Relaxed structures: I4/mmm TiAl3(001) on Fm-3m Au(111)

6 cells of TiAl3(001) on 12 of Au(111), with [120] along [10-1]; the film is strained by +3.8% and −3.1% in the plane and −0.1% along its normal. The learned potential PET-MAD placed the film on the substrate, for up to three pairs of terminations. DFT then relaxed up to 6 Å on each side of the interface, with the rest of the substrate held and the rest of the film rigid, and the same atoms of each slab alone.

The interface (54 Al, 60 Au and 18 Ti atoms), relaxed in r2SCAN+rVV10:
132
Lattice="-8.722 0 0 2.9074 -10.0714 0 0 0 35.84" pbc="T T F"
Au -5.813 -8.396 6.755
Au -2.906 -8.396 6.755
Au 0.001 -8.396 6.755
Au -4.359 -5.878 6.755
Au -1.452 -5.878 6.755
Au 1.455 -5.878 6.755
Au -5.813 -3.36 6.755
Au -2.906 -3.36 6.755
Au 0.001 -3.36 6.755
Au -7.267 -0.842 6.755
Au -4.36 -0.842 6.755
Au -1.452 -0.842 6.755
Au -4.361 -7.558 9.183
Au -1.453 -7.558 9.183
Au 1.454 -7.558 9.183
Au -5.815 -5.04 9.183
Au -2.907 -5.04 9.183
Au 0 -5.04 9.183
Au -7.268 -2.522 9.183
Au -4.361 -2.522 9.183
Au -1.454 -2.522 9.183
Au -5.814 -0.004 9.183
Au -2.907 -0.004 9.183
Au 0 -0.004 9.183
Au -4.361 -9.232 11.555
Au -1.454 -9.232 11.555
Au 1.454 -9.232 11.555
Au -5.815 -6.714 11.555
Au -2.907 -6.714 11.555
Au 0 -6.714 11.555
Au -7.268 -4.196 11.555
Au -4.361 -4.196 11.555
Au -1.454 -4.196 11.555
Au -5.815 -1.679 11.555
Au -2.907 -1.679 11.555
Au 0 -1.679 11.555
Au -5.771 -8.428 13.913
Au -2.852 -8.387 13.896
Au 0.025 -8.35 13.896
Au -4.408 -5.916 13.923
Au 1.412 -5.896 13.88
Au -1.497 -5.845 13.924
Au -0.053 -3.381 13.899
Au -7.186 -0.898 13.932
Au -1.413 -0.808 13.915
Au -5.852 -3.412 13.977
Au -2.983 -3.329 14.005
Au -4.312 -0.812 13.981
Au -2.888 -9.789 16.382
Au -3.535 -7.247 16.391
Au -4.198 -4.712 16.446
Au -1.511 -4.033 16.356
Au -7.647 -2.989 16.424
Au -4.979 -2.211 16.434
Au -8.458 -0.488 16.366
Au -0.186 -9.107 16.5
Au -0.765 -6.549 16.51
Au -6.867 -5.492 16.517
Au -2.299 -1.531 16.451
Au -6.274 -8.045 16.577
Al -4.516 -8.95 18.46
Ti -1.862 -8.143 18.532
Al -2.535 -5.607 18.452
Ti 0.117 -4.751 18.538
Al -5.935 -3.893 18.495
Al -0.616 -2.247 18.463
Ti -6.687 -1.385 18.53
Al -4.031 -0.589 18.496
Ti 1.538 -9.819 18.554
Al 0.83 -7.281 18.558
Ti -5.19 -6.411 18.554
Ti -3.271 -3.095 18.553
Al -2.808 -9.8 20.657
Al -0.142 -8.959 20.664
Al -6.187 -8.119 20.67
Al -3.526 -7.279 20.655
Al -0.871 -6.439 20.667
Al -6.918 -5.598 20.663
Al -4.243 -4.757 20.661
Al -1.58 -3.922 20.654
Al -7.639 -3.078 20.657
Al -4.984 -2.243 20.665
Al -2.325 -1.409 20.66
Al -8.377 -0.565 20.651
Al 1.56 -9.797 22.779
Ti -4.497 -8.959 22.798
Al -1.834 -8.118 22.78
Ti 0.833 -7.279 22.798
Al -5.221 -6.44 22.779
Ti -2.557 -5.6 22.799
Al 0.107 -4.76 22.781
Ti -5.951 -3.923 22.798
Al -3.285 -3.082 22.779
Ti -0.619 -2.243 22.796
Al -6.678 -1.405 22.78
Ti -4.014 -0.564 22.799
Al -2.799 -9.797 24.921
Al -0.136 -8.957 24.928
Al -6.19 -8.119 24.921
Al -3.528 -7.278 24.928
Al -0.86 -6.44 24.921
Al -6.92 -5.6 24.928
Al -4.252 -4.762 24.921
Al -1.59 -3.921 24.928
Al -7.644 -3.083 24.921
Al -4.982 -2.243 24.928
Al -2.314 -1.405 24.921
Al -8.373 -0.564 24.928
Al -4.501 -8.956 27.011
Al 0.829 -7.277 27.011
Al -2.563 -5.599 27.011
Al -5.954 -3.92 27.011
Al -0.624 -2.242 27.011
Al -4.016 -0.563 27.011
Ti 1.556 -9.796 27.065
Ti -1.835 -8.117 27.065
Ti -5.227 -6.439 27.065
Ti 0.103 -4.76 27.065
Ti -3.289 -3.081 27.065
Ti -6.681 -1.403 27.065
Al -2.806 -9.796 29.104
Al -0.141 -8.956 29.106
Al -6.198 -8.118 29.104
Al -3.533 -7.277 29.106
Al -0.868 -6.439 29.104
Al -6.925 -5.599 29.106
Al -4.26 -4.761 29.104
Al -1.595 -3.92 29.106
Al -7.652 -3.082 29.104
Al -4.987 -2.241 29.106
Al -2.322 -1.404 29.104
Al -8.379 -0.563 29.106

The strained slab of I4/mmm TiAl3(001) alone (54 Al and 18 Ti atoms), relaxed in r2SCAN+rVV10:
72
Lattice="-8.722 0 0 2.9074 -10.0714 0 0 0 24" pbc="T T F"
Al -4.497 -8.957 6.666
Al 0.833 -7.278 6.666
Al -2.558 -5.6 6.666
Al -5.95 -3.921 6.666
Al -0.62 -2.242 6.666
Al -4.012 -0.564 6.666
Ti 1.56 -9.796 6.758
Ti -1.831 -8.117 6.758
Ti -5.223 -6.439 6.758
Ti 0.107 -4.76 6.758
Ti -3.285 -3.082 6.758
Ti -6.677 -1.403 6.758
Al -2.801 -9.795 8.845
Al -0.136 -8.956 8.845
Al -6.193 -8.117 8.845
Al -3.527 -7.277 8.845
Al -0.863 -6.438 8.845
Al -6.919 -5.599 8.845
Al -4.254 -4.76 8.845
Al -1.589 -3.92 8.845
Al -7.646 -3.081 8.845
Al -4.981 -2.241 8.845
Al -2.316 -1.402 8.845
Al -8.373 -0.563 8.845
Al 1.56 -9.794 10.962
Ti -4.497 -8.955 11.008
Al -1.831 -8.116 10.962
Ti 0.833 -7.276 11.008
Al -5.223 -6.437 10.962
Ti -2.558 -5.598 11.008
Al 0.107 -4.758 10.962
Ti -5.95 -3.919 11.008
Al -3.285 -3.08 10.962
Ti -0.62 -2.24 11.008
Al -6.677 -1.401 10.962
Ti -4.012 -0.562 11.008
Al -2.798 -9.794 13.121
Al -0.136 -8.954 13.127
Al -6.19 -8.116 13.121
Al -3.527 -7.275 13.127
Al -0.86 -6.437 13.121
Al -6.919 -5.596 13.127
Al -4.252 -4.758 13.121
Al -1.589 -3.918 13.127
Al -7.644 -3.08 13.121
Al -4.981 -2.239 13.127
Al -2.313 -1.401 13.121
Al -8.373 -0.561 13.127
Al -4.5 -8.953 15.21
Al 0.83 -7.274 15.21
Al -2.562 -5.596 15.21
Al -5.954 -3.917 15.21
Al -0.624 -2.239 15.21
Al -4.016 -0.56 15.21
Ti 1.557 -9.792 15.265
Ti -1.835 -8.114 15.265
Ti -5.227 -6.435 15.265
Ti 0.103 -4.757 15.265
Ti -3.289 -3.078 15.265
Ti -6.68 -1.4 15.265
Al -2.806 -9.793 17.303
Al -0.141 -8.953 17.305
Al -6.198 -8.114 17.303
Al -3.533 -7.274 17.305
Al -0.868 -6.436 17.303
Al -6.925 -5.595 17.305
Al -4.259 -4.757 17.303
Al -1.594 -3.917 17.305
Al -7.651 -3.079 17.303
Al -4.986 -2.238 17.305
Al -2.321 -1.4 17.303
Al -8.378 -0.56 17.305

The interface (54 Al, 60 Au and 18 Ti atoms), relaxed in r2SCAN+rVV10:
132
Lattice="-8.722 0 0 2.9074 -10.0714 0 0 0 35.84" pbc="T T F"
Au -5.813 -8.396 6.712
Au -2.906 -8.396 6.712
Au 0.001 -8.396 6.712
Au -4.359 -5.878 6.712
Au -1.452 -5.878 6.712
Au 1.455 -5.878 6.712
Au -5.813 -3.36 6.712
Au -2.906 -3.36 6.712
Au 0.001 -3.36 6.712
Au -7.267 -0.842 6.712
Au -4.36 -0.842 6.712
Au -1.452 -0.842 6.712
Au -4.361 -7.558 9.14
Au -1.453 -7.558 9.14
Au 1.454 -7.558 9.14
Au -5.815 -5.04 9.14
Au -2.907 -5.04 9.14
Au 0 -5.04 9.14
Au -7.268 -2.522 9.14
Au -4.361 -2.522 9.14
Au -1.454 -2.522 9.14
Au -5.814 -0.004 9.14
Au -2.907 -0.004 9.14
Au 0 -0.004 9.14
Au -4.361 -9.232 11.511
Au -1.454 -9.232 11.511
Au 1.454 -9.232 11.511
Au -5.815 -6.714 11.511
Au -2.907 -6.714 11.511
Au 0 -6.714 11.511
Au -7.268 -4.196 11.511
Au -4.361 -4.196 11.511
Au -1.454 -4.196 11.511
Au -5.815 -1.679 11.511
Au -2.907 -1.679 11.511
Au 0 -1.679 11.511
Au -5.841 -8.373 13.82
Au -4.316 -5.87 13.827
Au -4.321 -0.887 13.83
Au -1.428 -0.858 13.819
Au -7.284 -0.838 13.815
Au -2.905 -8.387 13.911
Au -0.029 -8.384 13.904
Au 1.444 -5.88 13.9
Au -5.778 -3.352 13.885
Au -2.852 -3.406 13.863
Au 0.036 -3.399 13.906
Au -1.409 -5.905 13.976
Au -5.798 -0.186 16.137
Au 2.841 -9.941 16.219
Au -4.544 -7.521 16.212
Au -5.808 -5.026 16.215
Au -2.891 -0.063 16.195
Au -1.349 -2.45 16.256
Au -7.2 -2.441 16.278
Au 1.222 -7.466 16.364
Au -2.804 -5.236 16.355
Au -4.137 -2.726 16.365
Au -1.674 -7.834 16.6
Au 0.036 -4.886 16.602
Al -6.028 -8.213 18.382
Al -4.379 -4.631 18.425
Al -2.474 -1.393 18.412
Al -0.103 -8.887 18.476
Al -3.475 -7.152 18.511
Al -0.856 -6.39 18.547
Al -6.943 -5.681 18.475
Al -1.673 -3.915 18.455
Al -5.224 -2.141 18.533
Al -8.308 -0.679 18.534
Al -2.775 -9.665 18.561
Al -7.756 -3.2 18.585
Al 1.559 -9.799 20.516
Ti -4.498 -8.929 20.506
Ti 0.863 -7.287 20.491
Ti -2.616 -5.538 20.5
Ti -6.008 -3.929 20.516
Al -3.374 -3.042 20.54
Ti -0.709 -2.254 20.49
Ti -4.036 -0.519 20.506
Al -1.83 -8.06 20.602
Al -5.237 -6.425 20.551
Al 0.058 -4.773 20.613
Al -6.727 -1.394 20.66
Al -6.211 -8.104 22.65
Al -2.356 -1.383 22.647
Al -2.827 -9.768 22.658
Al -0.144 -8.932 22.653
Al -3.556 -7.248 22.663
Al -0.893 -6.419 22.673
Al -6.948 -5.593 22.662
Al -4.298 -4.74 22.657
Al -1.648 -3.904 22.654
Al -7.694 -3.075 22.666
Al -5.013 -2.225 22.673
Al -8.424 -0.55 22.669
Ti 1.526 -9.777 24.763
Al -4.532 -8.939 24.829
Ti -1.866 -8.099 24.763
Al 0.798 -7.261 24.829
Ti -5.258 -6.42 24.763
Al -2.594 -5.582 24.829
Ti 0.072 -4.742 24.763
Al -5.985 -3.903 24.829
Ti -3.32 -3.063 24.763
Al -0.655 -2.225 24.829
Ti -6.712 -1.385 24.763
Al -4.047 -0.546 24.829
Al -2.837 -9.779 26.97
Al -0.172 -8.939 26.962
Al -6.228 -8.1 26.97
Al -3.564 -7.26 26.962
Al -0.898 -6.421 26.97
Al -6.956 -5.582 26.962
Al -4.29 -4.743 26.97
Al -1.625 -3.903 26.962
Al -7.682 -3.064 26.97
Al -5.017 -2.224 26.962
Al -2.352 -1.386 26.97
Al -8.409 -0.546 26.962
Ti -4.536 -8.942 29.018
Ti 0.794 -7.264 29.018
Ti -2.598 -5.585 29.018
Ti -5.99 -3.907 29.018
Ti -0.66 -2.228 29.018
Ti -4.052 -0.549 29.018
Al 1.52 -9.783 29.11
Al -1.871 -8.104 29.11
Al -5.263 -6.426 29.11
Al 0.067 -4.747 29.11
Al -3.325 -3.069 29.11
Al -6.717 -1.39 29.11

The strained slab of I4/mmm TiAl3(001) alone (54 Al and 18 Ti atoms), relaxed in r2SCAN+rVV10:
72
Lattice="-8.722 0 0 2.9074 -10.0714 0 0 0 24" pbc="T T F"
Al -2.836 -9.774 6.691
Al -0.171 -8.934 6.69
Al -6.227 -8.095 6.69
Al -3.562 -7.256 6.689
Al -0.897 -6.416 6.691
Al -6.954 -5.577 6.689
Al -4.289 -4.737 6.691
Al -1.624 -3.899 6.689
Al -7.681 -3.059 6.691
Al -5.016 -2.22 6.689
Al -2.351 -1.38 6.691
Al -8.408 -0.542 6.689
Ti -4.531 -8.934 8.71
Ti 0.799 -7.256 8.71
Ti -2.593 -5.577 8.71
Ti -5.985 -3.898 8.71
Ti -0.655 -2.22 8.71
Ti -4.047 -0.541 8.71
Al 1.526 -9.773 8.785
Al -1.866 -8.095 8.785
Al -5.258 -6.416 8.785
Al 0.072 -4.738 8.785
Al -3.32 -3.059 8.785
Al -6.712 -1.381 8.785
Al -2.835 -9.773 10.854
Al -0.17 -8.934 10.86
Al -6.227 -8.094 10.854
Al -3.562 -7.255 10.86
Al -0.897 -6.416 10.854
Al -6.954 -5.577 10.86
Al -4.289 -4.737 10.854
Al -1.624 -3.898 10.86
Al -7.681 -3.059 10.854
Al -5.016 -2.22 10.86
Al -2.35 -1.38 10.854
Al -8.408 -0.541 10.86
Ti 1.526 -9.772 12.963
Al -4.531 -8.934 13.03
Ti -1.866 -8.094 12.963
Al 0.799 -7.255 13.03
Ti -5.258 -6.415 12.963
Al -2.593 -5.577 13.03
Ti 0.073 -4.737 12.963
Al -5.985 -3.898 13.03
Ti -3.319 -3.058 12.963
Al -0.655 -2.22 13.03
Ti -6.711 -1.379 12.963
Al -4.047 -0.541 13.03
Al -2.836 -9.774 15.171
Al -0.171 -8.934 15.163
Al -6.228 -8.095 15.171
Al -3.563 -7.255 15.163
Al -0.898 -6.416 15.171
Al -6.955 -5.577 15.163
Al -4.29 -4.738 15.171
Al -1.625 -3.898 15.163
Al -7.682 -3.059 15.171
Al -5.017 -2.219 15.163
Al -2.351 -1.381 15.171
Al -8.409 -0.541 15.163
Ti -4.536 -8.937 17.219
Ti 0.794 -7.259 17.219
Ti -2.598 -5.58 17.219
Ti -5.99 -3.901 17.219
Ti -0.66 -2.223 17.219
Ti -4.051 -0.544 17.219
Al 1.521 -9.778 17.31
Al -1.871 -8.099 17.31
Al -5.263 -6.421 17.31
Al 0.067 -4.742 17.31
Al -3.325 -3.064 17.31
Al -6.717 -1.385 17.31
